Relaxed structures from a DFT study of CH2N adsorbed on Si-terminated hexagonal MoSi2(10-11)

They can include metastable forms and reference structures, such as a clean host or a free molecule. Learned potentials proposed many of the starting structures, and made any amorphous part.

A slab (CH2Mo18NSi42), relaxed in rev-vdW-DF2 with the first 27 atoms held:
64
Lattice="10.3614 0 0 -1.1248 10.3002 0 0 0 22.5" pbc="T T F"
Si 4.466 0.665 6
Si 9.451 2.389 6.018
Si 7.545 4.098 6
Si 2.169 5.822 6.018
Si 0.262 7.532 6
Si 5.248 9.255 6.018
Si 1.502 1.751 6.596
Si 4.58 5.184 6.596
Si 7.659 8.617 6.596
Si 7.383 1.099 7.139
Mo 5.476 2.832 7.148
Si 0.1 4.532 7.139
Mo 8.555 6.265 7.148
Si 3.179 7.965 7.139
Mo 1.273 9.699 7.148
Mo 9.818 0.487 7.717
Mo 2.536 3.92 7.717
Mo 5.614 7.354 7.717
Si 3.408 1.566 8.296
Mo 8.417 3.292 8.287
Si 6.487 4.999 8.296
Mo 1.134 6.726 8.287
Si -0.796 8.433 8.296
Mo 4.213 10.159 8.287
Si 0.491 2.657 8.839
Si 3.57 6.09 8.839
Si 6.649 9.524 8.839
Si 1.395 0.362 9.351
Si 6.342 2.142 9.417
Si 4.464 3.81 9.393
Si 9.432 5.534 9.425
Si 7.565 7.229 9.354
Si 2.143 8.965 9.426
Si 1.452 4.905 10.047
Si 8.75 1.478 10.06
Si 4.522 8.341 10.118
Mo 2.357 2.541 10.478
Mo 5.427 6 10.492
Mo 8.463 9.422 10.525
Si 7.362 4.25 10.6
Si 0.067 7.701 10.593
Si 4.286 0.787 10.663
Mo 6.731 0.199 11.014
Mo 9.786 3.592 11.155
Mo 2.497 7.026 11.198
Mo 5.276 3.064 11.646
Mo 8.358 6.474 11.616
Mo 1.03 9.915 11.599
Si 0.367 1.301 11.705
Si 6.486 8.078 11.718
Si 3.246 4.57 11.769
Si 0.389 5.808 12.233
Si 7.7 2.328 12.274
Si 3.307 9.168 12.353
Si 6.426 5.17 12.836
Si -0.94 8.618 12.839
Si 8.609 0.02 12.947
Si 3.166 1.707 12.857
Si 1.4 3.375 12.884
Si 4.339 6.371 12.878
N 5.936 9.332 12.902
C 4.693 9.428 13.697
H 5.735 0.146 14.115
H 4.67 8.7 14.528

A slab (CH2Mo18NSi42), relaxed in rev-vdW-DF2 with the first 27 atoms held:
64
Lattice="10.3614 0 0 -1.1248 10.3002 0 0 0 22.5" pbc="T T F"
Si 4.466 0.665 6
Si 9.451 2.389 6.018
Si 7.545 4.098 6
Si 2.169 5.822 6.018
Si 0.262 7.532 6
Si 5.248 9.255 6.018
Si 1.502 1.751 6.596
Si 4.58 5.184 6.596
Si 7.659 8.617 6.596
Si 7.383 1.099 7.139
Mo 5.476 2.832 7.148
Si 0.1 4.532 7.139
Mo 8.555 6.265 7.148
Si 3.179 7.965 7.139
Mo 1.273 9.699 7.148
Mo 9.818 0.487 7.717
Mo 2.536 3.92 7.717
Mo 5.614 7.354 7.717
Si 3.408 1.566 8.296
Mo 8.417 3.292 8.287
Si 6.487 4.999 8.296
Mo 1.134 6.726 8.287
Si -0.796 8.433 8.296
Mo 4.213 10.159 8.287
Si 0.491 2.657 8.839
Si 3.57 6.09 8.839
Si 6.649 9.524 8.839
Si 1.389 0.369 9.369
Si 6.373 2.107 9.418
Si 4.473 3.804 9.372
Si 9.437 5.542 9.434
Si 7.549 7.237 9.385
Si 2.155 8.965 9.425
Si 8.771 1.477 10.082
Si 1.473 4.911 10.057
Si 4.559 8.345 10.078
Mo 2.343 2.558 10.484
Mo 5.442 5.987 10.5
Mo 8.498 9.418 10.48
Si 4.264 0.827 10.568
Si 7.35 4.27 10.603
Si 0.064 7.699 10.597
Mo 6.693 0.206 11.166
Mo 9.79 3.611 11.162
Mo 2.501 7.055 11.163
Mo 5.247 3.033 11.616
Mo 1.052 9.922 11.607
Mo 8.365 6.501 11.663
Si 0.317 1.276 11.834
Si 3.313 4.688 11.81
Si 6.448 8.159 11.82
Si 7.674 2.385 12.223
Si 0.413 5.815 12.221
Si 3.443 9.298 12.237
Si 8.747 0.017 12.83
Si 3.215 1.718 12.823
Si 4.509 6.97 12.829
Si 9.392 8.654 12.834
Si 1.474 3.433 12.858
Si 5.812 5.039 12.92
N 7.452 5.653 13.466
C 7.904 5.482 14.655
H 8.904 5.844 14.926
H 7.312 4.974 15.432
